Relaxed structures: I-42d CuAlS2(110) on Fm-3m KBr(110)

3 cells of CuAlS2(110) on 4 of KBr(110), with [1-11] along [001]; the film is strained by +2.3% and +1.3% in the plane and −1.5% along its normal. The learned potential PET-MAD placed the film on the substrate, for up to three pairs of terminations. DFT then relaxed up to 6 Å on each side of the interface, with the rest of the substrate held and the rest of the film rigid, and the same atoms of each slab alone.

The interface (30 Al, 32 Br, 30 Cu, 32 K and 60 S atoms), relaxed in r2SCAN+rVV10:
184
Lattice="0 6.5452 0 -18.5127 0 0 0 0 50.4" pbc="T T F"
Br -16.187 6.542 7.423
Br -11.559 6.542 7.423
Br -6.93 6.542 7.423
Br -2.302 6.542 7.423
K -16.205 3.267 7.486
K -11.577 3.267 7.486
K -6.949 3.267 7.486
K -2.32 3.267 7.486
K -18.507 0 9.658
K -13.879 0 9.658
K -9.251 0 9.658
K -4.623 0 9.658
Br -13.887 3.275 9.694
Br -9.259 3.275 9.694
Br -4.631 3.275 9.694
Br -0.003 3.275 9.694
Br -16.199 0 12.02
Br -11.57 0 12.02
Br -6.942 0 12.02
Br -2.314 0 12.02
K -16.199 3.273 12.02
K -11.57 3.273 12.02
K -6.942 3.273 12.02
K -2.314 3.273 12.02
K -13.884 0 14.334
K -9.256 0 14.334
K -4.628 0 14.334
K 0 0 14.334
Br -13.884 3.273 14.334
Br -9.256 3.273 14.334
Br -4.628 3.273 14.334
Br 0 3.273 14.334
Br -16.199 0 16.648
Br -11.57 0 16.648
Br -6.942 0 16.648
Br -2.314 0 16.648
K -16.199 3.273 16.648
K -11.57 3.273 16.648
K -6.942 3.273 16.648
K -2.314 3.273 16.648
K -13.884 0 18.962
K -9.256 0 18.962
K -4.628 0 18.962
K 0 0 18.962
Br -13.884 3.273 18.962
Br -9.256 3.273 18.962
Br -4.628 3.273 18.962
Br 0 3.273 18.962
Br -6.894 6.532 21.064
K -16.178 3.055 21.187
K -11.555 3.329 21.207
Br -16.292 6.399 21.196
Br -11.549 0.07 21.278
K -6.996 3.175 21.329
K -2.235 3.412 21.299
Br -2.404 0.129 21.399
Br -13.906 3.871 23.202
K -9.064 5.935 23.183
Br -9.434 2.605 23.825
Br -0.082 2.577 24.108
Br -6.125 4.798 24.153
K -16.413 5.399 24.199
K -12.661 1.147 24.275
K -3.651 0.629 24.357
S -15.624 1.524 25.915
S -3.27 3.68 25.882
S -6.324 1.658 26.088
S -9.504 6.106 26.077
Al -17.83 1.627 26.171
Cu -8.625 1.652 26.157
Al -5.462 3.754 26.178
S -0.214 6.059 26.173
S -12.438 3.795 26.316
Cu -14.666 3.381 26.669
Cu -2.373 5.49 26.759
Al -11.314 5.57 27.089
Al -5.631 0.544 27.919
Cu -15.01 0.628 27.902
S -0.175 2.772 27.932
Cu -2.521 2.853 27.866
Cu -8.784 4.935 27.879
S -6.389 4.936 27.908
S -12.655 0.575 27.991
S -3.325 0.581 27.998
S -9.459 2.729 28.016
Al -17.963 4.926 27.968
S -15.666 4.925 27.99
Al -11.725 2.635 28.083
Cu -17.944 1.629 29.794
S -6.362 1.627 29.79
Al -8.623 1.654 29.825
Al -14.862 3.817 29.814
Cu -5.588 3.83 29.775
S -3.258 3.843 29.836
Cu -11.739 5.957 29.77
Al -2.511 5.998 29.81
S -0.225 5.996 29.817
S -15.617 1.671 29.858
S -12.569 3.798 29.857
S -9.414 6.054 29.862
S -3.253 0.574 31.64
S -9.424 2.756 31.64
S -15.595 4.938 31.64
Al -14.832 0.537 31.663
S -12.555 0.533 31.686
Cu -5.573 0.524 31.664
Cu -11.744 2.706 31.664
Al -2.49 2.719 31.663
S -0.213 2.714 31.686
Cu -17.915 4.888 31.664
Al -8.661 4.901 31.663
S -6.384 4.896 31.686
Al -17.918 1.628 33.503
S -15.64 1.625 33.479
Cu -8.657 1.618 33.495
S -6.337 1.664 33.525
Cu -14.828 3.8 33.495
S -12.508 3.846 33.525
Al -5.576 3.81 33.503
S -3.298 3.807 33.479
Al -11.747 5.991 33.503
S -9.469 5.989 33.479
Cu -2.486 5.981 33.495
S -0.166 6.028 33.525
Cu -14.829 0.524 35.339
Al -5.576 0.537 35.337
S -12.51 0.574 35.315
Al -11.747 2.719 35.337
Cu -2.487 2.706 35.339
S -0.168 2.756 35.315
Al -17.918 4.901 35.337
Cu -8.658 4.888 35.339
S -6.339 4.937 35.315
S -3.299 0.533 35.36
S -9.47 2.714 35.36
S -15.641 4.896 35.36
Cu -17.914 1.618 37.169
Al -8.661 1.628 37.177
S -6.384 1.625 37.153
S -15.593 1.664 37.199
Al -14.832 3.81 37.177
S -12.555 3.807 37.153
Cu -5.572 3.8 37.169
S -3.252 3.846 37.199
Cu -11.743 5.981 37.169
S -9.422 6.028 37.199
Al -2.49 5.991 37.177
S -0.213 5.989 37.153
S -12.549 0.534 39.01
Al -14.827 0.569 39.025
S -3.268 0.603 38.978
S -0.207 2.716 39.01
S -9.439 2.785 38.978
Al -2.485 2.751 39.025
Al -8.656 4.932 39.025
S -6.378 4.897 39.01
S -15.61 4.966 38.978
Cu -5.583 0.523 39.095
Cu -11.754 2.704 39.095
Cu -17.925 4.886 39.095
S -15.662 1.7 40.801
S -3.32 3.882 40.801
S -9.491 6.064 40.801
Al -17.943 1.594 40.854
S -6.463 1.677 40.889
Al -5.601 3.776 40.854
S -12.634 3.859 40.889
Al -11.772 5.957 40.854
S -0.292 6.041 40.889
Cu -8.924 1.812 41.012
Cu -15.095 3.994 41.012
Cu -2.753 6.175 41.012
Cu -14.668 0.195 42.132
Al -5.205 0.246 42.064
Al -11.376 2.427 42.064
Cu -2.326 2.377 42.132
Al -17.546 4.609 42.064
Cu -8.497 4.559 42.132
S -12.473 0.568 42.634
S -0.131 2.75 42.634
S -6.302 4.932 42.634
S -3.292 0.583 42.992
S -9.462 2.765 42.992
S -15.633 4.946 42.992

The strained slab of I-42d CuAlS2(110) alone (30 Al, 30 Cu and 60 S atoms), relaxed in r2SCAN+rVV10:
120
Lattice="0 6.5452 0 -18.5127 0 0 0 0 30.24" pbc="T T F"
S -15.622 1.649 6.535
S -3.281 3.831 6.535
S -9.451 6.012 6.535
S -6.305 1.641 6.878
S -12.475 3.824 6.878
S -0.134 6.005 6.879
Al -17.555 1.33 7.443
Cu -8.509 1.283 7.369
Cu -14.679 3.465 7.369
Al -5.214 3.511 7.443
Cu -2.338 5.647 7.369
Al -11.385 5.693 7.443
Cu -15.072 0.691 8.512
Cu -2.73 2.872 8.512
Cu -8.9 5.054 8.512
S -12.63 0.577 8.642
S -0.289 2.759 8.642
S -6.459 4.941 8.642
Al -5.604 0.499 8.671
S -3.323 0.588 8.732
Al -11.775 2.681 8.671
S -9.493 2.77 8.732
Al -17.946 4.862 8.671
S -15.664 4.952 8.732
Cu -17.944 1.612 10.454
Al -8.662 1.643 10.517
S -6.383 1.607 10.517
Al -14.833 3.824 10.517
S -12.554 3.789 10.517
Cu -5.602 3.794 10.454
Cu -11.773 5.976 10.454
Al -2.491 6.006 10.517
S -0.212 5.97 10.517
S -15.61 1.676 10.554
S -3.268 3.858 10.554
S -9.439 6.039 10.553
S -3.258 0.563 12.34
S -9.429 2.744 12.34
S -15.6 4.926 12.34
Al -14.837 0.526 12.362
S -12.56 0.521 12.385
Cu -5.577 0.513 12.364
Cu -11.748 2.695 12.364
Al -2.495 2.708 12.362
S -0.218 2.703 12.385
Cu -17.919 4.877 12.364
Al -8.666 4.889 12.362
S -6.389 4.885 12.385
Al -17.922 1.617 14.202
S -15.645 1.614 14.179
Cu -8.662 1.607 14.194
S -6.342 1.653 14.224
Cu -14.833 3.788 14.194
S -12.512 3.835 14.224
Al -5.58 3.798 14.202
S -3.303 3.796 14.179
Al -11.751 5.98 14.202
S -9.474 5.977 14.179
Cu -2.491 5.97 14.194
S -0.171 6.016 14.224
Cu -14.834 0.513 16.038
Al -5.58 0.526 16.037
S -12.514 0.563 16.014
Al -11.751 2.708 16.037
Cu -2.492 2.695 16.038
S -0.172 2.744 16.014
Al -17.922 4.889 16.037
Cu -8.663 4.877 16.038
S -6.343 4.926 16.014
S -3.303 0.521 16.059
S -9.474 2.703 16.059
S -15.645 4.885 16.059
Cu -17.918 1.607 17.869
Al -8.666 1.617 17.877
S -6.388 1.614 17.853
S -15.598 1.653 17.898
Al -14.837 3.798 17.877
S -12.559 3.796 17.853
Cu -5.577 3.788 17.869
S -3.256 3.835 17.898
Cu -11.747 5.97 17.869
S -9.427 6.016 17.898
Al -2.495 5.98 17.877
S -0.217 5.977 17.853
S -12.554 0.523 19.709
Al -14.832 0.557 19.724
S -3.273 0.592 19.678
Al -2.49 2.739 19.724
S -0.212 2.704 19.709
S -9.444 2.773 19.678
Al -8.661 4.921 19.724
S -6.383 4.886 19.709
S -15.615 4.955 19.678
Cu -5.588 0.511 19.795
Cu -11.759 2.693 19.795
Cu -17.93 4.875 19.795
S -15.666 1.689 21.501
S -3.324 3.871 21.501
S -9.495 6.052 21.501
Al -17.947 1.583 21.553
S -6.468 1.666 21.589
S -12.638 3.848 21.589
Al -5.606 3.764 21.553
Al -11.776 5.946 21.553
S -0.297 6.03 21.589
Cu -8.929 1.801 21.711
Cu -15.1 3.982 21.711
Cu -2.758 6.164 21.711
Cu -14.672 0.184 22.831
Al -5.209 0.234 22.763
Al -11.38 2.416 22.763
Cu -2.331 2.365 22.831
Cu -8.502 4.547 22.831
Al -17.551 4.598 22.763
S -12.477 0.557 23.333
S -0.135 2.739 23.333
S -6.306 4.921 23.333
S -3.296 0.572 23.692
S -9.467 2.753 23.692
S -15.638 4.935 23.692
